Relaxed structures: P63/mmc WSe2(0001) on P4/nmm ThOTe(001)

9 cells of WSe2(0001) on 5 of ThOTe(001), with [1-100] along [110]; the film is strained by +2.2% and −1.6% in the plane and +0.2% along its normal. The learned potential PET-MAD placed the film on the substrate, for up to three pairs of terminations. DFT then relaxed up to 6 Å on each side of the interface, with the rest of the substrate held and the rest of the film rigid, and the same atoms of each slab alone.

The interface (30 O, 72 Se, 30 Te, 30 Th and 36 W atoms), relaxed in r2SCAN+rVV10:
198
Lattice="4.1307 4.1307 0 -12.3922 8.2614 0 0 0 61.44" pbc="T T F"
Te -2.068 4.131 6.978
Te 2.063 4.131 6.978
Te -10.329 8.262 6.978
Te -6.199 8.262 6.978
Te -2.068 8.262 6.978
Th -0.004 2.065 8.529
Th -8.265 6.196 8.529
Th -4.134 6.196 8.529
Th -0.004 6.196 8.529
Th -8.265 10.326 8.529
O -2.066 2.066 9.771
O 2.065 2.066 9.771
O -4.131 4.13 9.77
O 0 4.13 9.77
O 4.131 4.13 9.77
O -6.197 6.196 9.771
O -2.066 6.196 9.771
O -8.261 8.261 9.77
O -4.131 8.261 9.77
O -6.196 10.327 9.771
Th -2.068 4.132 11.039
Th 2.063 4.132 11.039
Th -10.329 8.262 11.039
Th -6.199 8.262 11.039
Th -2.068 8.262 11.039
Te 0 2.065 12.507
Te -8.261 6.196 12.507
Te -4.131 6.196 12.507
Te 0 6.196 12.507
Te -8.261 10.327 12.507
Te -6.196 4.131 14.634
Te -2.065 4.131 14.634
Te 2.065 4.131 14.634
Te -10.327 8.261 14.634
Te -6.196 8.261 14.634
Th 0 2.065 16.123
Th -8.261 6.196 16.123
Th -4.131 6.196 16.123
Th 0 6.196 16.123
Th -8.261 10.327 16.123
O 0 0 17.404
O -2.065 2.065 17.404
O 2.065 2.065 17.404
O -4.131 4.131 17.404
O 0 4.131 17.404
O -6.196 6.196 17.404
O -2.065 6.196 17.404
O -8.261 8.261 17.404
O -4.131 8.261 17.404
O -6.196 10.327 17.404
Th -6.196 4.131 18.684
Th -2.065 4.131 18.684
Th 2.065 4.131 18.684
Th -10.327 8.261 18.684
Th -6.196 8.261 18.684
Te 0 2.065 20.173
Te -8.261 6.196 20.173
Te -4.131 6.196 20.173
Te 0 6.196 20.173
Te -8.261 10.327 20.173
Te -6.196 4.131 22.301
Te -2.065 4.131 22.301
Te 2.065 4.131 22.301
Te -10.327 8.261 22.301
Te -6.196 8.261 22.301
Th 0.001 2.066 23.779
Th -8.261 6.197 23.779
Th -4.13 6.197 23.779
Th 0 6.197 23.779
Th -8.26 10.328 23.779
O 0.002 0.002 25.049
O -2.063 6.198 25.049
O -4.129 8.263 25.048
O -6.194 10.328 25.048
O -2.064 2.066 25.051
O 2.067 2.067 25.052
O -4.129 4.132 25.052
O 0.001 4.132 25.05
O -6.195 6.197 25.054
O -8.26 8.262 25.053
Th -6.195 4.133 26.315
Th -2.064 4.133 26.313
Th 2.067 4.133 26.313
Th -10.325 8.264 26.315
Th -6.194 8.264 26.313
Te 0.002 2.068 27.888
Te -8.267 6.191 27.891
Te -4.12 6.207 27.888
Te -0.001 6.195 27.888
Te -8.252 10.336 27.888
Se -0.384 0.417 31.413
Se -2.669 2.724 31.417
Se 0.54 3.645 31.416
Se -4.978 5.006 31.413
Se -1.765 5.931 31.413
Se -7.259 7.318 31.417
Se -4.054 8.227 31.412
Se -9.57 9.599 31.413
Se -6.347 10.523 31.413
W 0.982 1.792 33.074
W -4.522 3.166 33.074
W -1.307 4.091 33.078
W 1.906 5.007 33.077
W -6.818 5.465 33.075
W -3.608 6.381 33.073
W -9.111 7.759 33.075
W -5.895 8.681 33.078
W -8.195 10.968 33.074
Se -0.381 0.422 34.736
Se -2.675 2.722 34.737
Se 0.538 3.639 34.738
Se -4.973 5.012 34.735
Se -1.762 5.934 34.736
Se -7.265 7.312 34.737
Se -4.052 8.227 34.737
Se -9.564 9.603 34.735
Se -6.349 10.524 34.737
Se 0.979 1.787 37.916
Se -4.528 3.164 37.916
Se -1.315 4.082 37.916
Se 1.897 5 37.916
Se -6.823 5.459 37.916
Se -3.61 6.377 37.916
Se -9.118 7.754 37.916
Se -5.905 8.672 37.916
Se -8.2 10.967 37.916
W -0.388 0.419 39.579
W -2.683 2.714 39.579
W 0.529 3.632 39.579
W -4.978 5.009 39.579
W -1.765 5.927 39.579
W -7.273 7.304 39.579
W -4.06 8.221 39.579
W -9.568 9.598 39.579
W -6.355 10.516 39.579
Se 0.98 1.788 41.243
Se -4.528 3.165 41.243
Se -1.315 4.083 41.243
Se 1.897 5.001 41.243
Se -6.823 5.46 41.243
Se -3.61 6.378 41.243
Se -9.118 7.754 41.243
Se -5.905 8.672 41.243
Se -8.2 10.967 41.243
Se -0.39 0.416 44.469
Se -2.685 2.711 44.469
Se 0.528 3.629 44.469
Se -4.98 5.006 44.469
Se -1.767 5.924 44.469
Se -7.275 7.301 44.469
Se -4.062 8.219 44.469
Se -9.57 9.595 44.469
Se -6.357 10.513 44.469
W 0.978 1.785 46.132
W -4.53 3.162 46.132
W -1.317 4.08 46.132
W 1.896 4.998 46.132
W -6.825 5.457 46.132
W -3.612 6.375 46.132
W -9.12 7.751 46.132
W -5.907 8.669 46.132
W -8.202 10.964 46.132
Se -0.39 0.415 47.794
Se -2.685 2.71 47.794
Se 0.528 3.628 47.794
Se -4.98 5.005 47.794
Se -1.767 5.923 47.794
Se -7.274 7.3 47.794
Se -4.062 8.218 47.794
Se -9.569 9.595 47.794
Se -6.356 10.513 47.794
Se 0.96 1.77 51.113
Se -4.547 3.147 51.113
Se -1.334 4.065 51.113
Se 1.878 4.983 51.113
Se -6.842 5.442 51.113
Se -3.629 6.36 51.113
Se -9.137 7.737 51.113
Se -5.924 8.655 51.113
Se -8.219 10.95 51.113
W -0.406 0.404 52.771
W -2.701 2.699 52.771
W 0.512 3.617 52.771
W -4.996 4.994 52.771
W -1.783 5.912 52.771
W -7.291 7.289 52.771
W -4.078 8.207 52.771
W -9.585 9.584 52.771
W -6.373 10.501 52.771
Se 0.964 1.772 54.431
Se -4.544 3.149 54.431
Se -1.331 4.067 54.431
Se 1.882 4.985 54.431
Se -6.838 5.444 54.431
Se -3.626 6.362 54.431
Se -9.133 7.739 54.431
Se -5.92 8.657 54.431
Se -8.215 10.952 54.431

The strained slab of P63/mmc WSe2(0001) alone (72 Se and 36 W atoms), relaxed in r2SCAN+rVV10:
108
Lattice="4.1307 4.1307 0 -12.3922 8.2614 0 0 0 38.4" pbc="T T F"
Se -0.373 0.432 7.639
Se -2.668 2.726 7.639
Se 0.545 3.644 7.639
Se -4.962 5.021 7.639
Se -1.75 5.939 7.639
Se -7.257 7.317 7.639
Se -4.045 8.234 7.639
Se -9.553 9.612 7.639
Se -6.34 10.529 7.639
W 0.994 1.799 9.3
W -4.513 3.176 9.301
W -1.3 4.094 9.3
W 1.912 5.012 9.3
W -6.808 5.471 9.3
W -3.595 6.389 9.3
W -9.103 7.766 9.3
W -5.89 8.684 9.301
W -8.185 10.979 9.3
Se -0.373 0.431 10.963
Se -2.668 2.726 10.963
Se 0.544 3.644 10.963
Se -4.963 5.021 10.963
Se -1.75 5.938 10.963
Se -7.258 7.316 10.963
Se -4.045 8.234 10.963
Se -9.553 9.611 10.963
Se -6.34 10.529 10.963
Se 0.946 1.76 14.261
Se -4.562 3.137 14.261
Se -1.349 4.055 14.261
Se 1.864 4.973 14.261
Se -6.856 5.431 14.261
Se -3.644 6.349 14.261
Se -9.151 7.726 14.261
Se -5.938 8.644 14.261
Se -8.233 10.939 14.261
W -0.422 0.392 15.925
W -2.717 2.686 15.925
W 0.496 3.604 15.925
W -5.011 4.981 15.925
W -1.799 5.899 15.925
W -7.306 7.276 15.925
W -4.094 8.194 15.925
W -9.601 9.571 15.925
W -6.388 10.489 15.925
Se 0.946 1.76 17.588
Se -4.561 3.137 17.588
Se -1.349 4.055 17.588
Se 1.864 4.973 17.588
Se -6.856 5.432 17.588
Se -3.643 6.35 17.588
Se -9.151 7.727 17.588
Se -5.938 8.645 17.588
Se -8.233 10.94 17.588
Se -0.424 0.389 20.815
Se -2.719 2.683 20.815
Se 0.494 3.601 20.815
Se -5.013 4.978 20.815
Se -1.801 5.896 20.815
Se -7.308 7.273 20.815
Se -4.095 8.191 20.815
Se -9.603 9.568 20.815
Se -6.39 10.486 20.815
W 0.944 1.757 22.477
W -4.563 3.134 22.477
W -1.35 4.052 22.477
W 1.862 4.97 22.477
W -6.858 5.429 22.477
W -3.645 6.347 22.477
W -9.153 7.724 22.477
W -5.94 8.642 22.477
W -8.235 10.937 22.477
Se -0.423 0.388 24.139
Se -2.718 2.683 24.139
Se 0.495 3.601 24.139
Se -5.013 4.978 24.139
Se -1.8 5.896 24.139
Se -7.308 7.272 24.139
Se -4.095 8.19 24.139
Se -9.603 9.567 24.139
Se -6.39 10.485 24.139
Se 0.927 1.743 27.458
Se -4.581 3.12 27.458
Se -1.368 4.038 27.458
Se 1.845 4.956 27.458
Se -6.875 5.415 27.458
Se -3.663 6.333 27.458
Se -9.17 7.71 27.458
Se -5.957 8.628 27.458
Se -8.252 10.922 27.458
W -0.439 0.377 29.116
W -2.734 2.671 29.116
W 0.478 3.589 29.116
W -5.029 4.966 29.116
W -1.816 5.884 29.116
W -7.324 7.261 29.116
W -4.111 8.179 29.116
W -9.619 9.556 29.116
W -6.406 10.474 29.116
Se 0.931 1.745 30.777
Se -4.577 3.122 30.777
Se -1.364 4.04 30.777
Se 1.849 4.958 30.777
Se -6.872 5.417 30.777
Se -3.659 6.335 30.777
Se -9.167 7.711 30.777
Se -5.954 8.629 30.777
Se -8.249 10.924 30.777
